Relaxed structures: In0.75Ga0.25As/In0.625Al0.3125Ga0.0625As on InP(001)

Each layer is strained to the substrate's lattice, and an alloy is one quasirandom cell.

A superlattice of the two layers (Al8As48Ga6In34), relaxed in r2SCAN:
96
Lattice="8.3226 0 0 0 8.3226 0 0 0 36.1261" pbc="T T T"
Ga 4.176 4.183 0.738
In 4.172 8.295 0.673
In 8.314 8.292 0.725
In 8.315 4.186 0.793
As 2.208 4.199 2.21
As 6.12 4.169 2.226
As 2.108 8.287 2.26
As 6.217 8.315 2.273
In 2.154 2.093 3.77
In 6.175 2.092 3.805
In 6.177 6.231 3.827
In 2.157 6.231 3.868
As 0.01 2.09 5.249
As 8.307 6.235 5.314
As 4.156 2.079 5.471
As 4.192 6.244 5.535
In 8.298 0.027 6.842
In 8.299 4.136 6.842
Ga 4.177 0.025 6.867
Ga 4.179 4.136 6.863
As 2.181 0.001 8.269
As 6.144 4.066 8.345
As 2.174 4.158 8.256
As 6.132 0.098 8.358
In 2.132 2.088 9.827
Ga 6.175 2.091 9.819
In 2.147 6.233 9.826
In 6.183 6.235 9.827
As 8.217 2.062 11.197
As 0.005 6.264 11.3
As 4.255 2.155 11.372
As 4.163 6.163 11.478
Ga 4.182 4.132 12.844
In 8.308 4.133 12.789
In 4.178 0.027 12.919
In 8.302 0.032 12.858
As 2.167 4.116 14.254
As 6.16 4.151 14.283
As 2.062 0.032 14.446
As 6.259 0.007 14.479
In 2.096 6.172 15.884
In 6.229 6.172 15.932
In 2.095 2.145 15.979
In 6.231 2.149 15.953
As 8.308 2.208 17.532
As 0.013 6.109 17.471
As 4.15 6.13 17.501
As 4.179 2.191 17.559
In 8.304 8.299 18.918
Al 4.175 4.183 18.982
Al 8.311 4.183 18.977
In 4.18 8.303 18.962
As 2.08 4.167 20.306
As 6.244 4.261 20.378
As 2.069 0.003 20.46
As 6.255 8.229 20.533
In 6.247 2.119 21.938
Al 6.246 6.211 21.911
In 2.078 2.124 21.953
In 2.079 6.206 21.953
As 4.282 6.232 23.38
As 8.203 6.23 23.385
As 4.166 2.084 23.509
As 8.32 2.085 23.516
In 4.204 4.2 25.015
In 8.282 4.2 25.018
In 4.203 8.278 25.024
In 8.282 8.277 25.027
As 2.081 4.276 26.521
As 6.244 4.157 26.639
As 2.081 8.214 26.566
As 6.242 0 26.681
In 2.078 2.107 27.995
Al 6.244 2.104 28.009
Al 2.079 6.219 27.985
Ga 6.244 6.215 27.998
As 4.159 6.15 29.338
As 0.002 6.16 29.351
As 4.271 2.172 29.45
As 8.212 2.163 29.463
Al 4.198 4.197 30.838
Al 8.286 4.197 30.839
In 4.201 8.286 30.864
In 8.278 8.286 30.903
As 2.081 4.175 32.124
As 6.242 4.286 32.259
As 2.097 0.007 32.376
As 6.218 8.215 32.51
In 2.1 2.168 33.816
In 6.23 2.158 33.83
In 2.097 6.173 33.824
Al 6.227 6.175 33.857
As 4.252 6.108 35.331
As 8.231 6.206 35.268
As 0.01 2.109 35.361
As 4.158 2.207 35.421
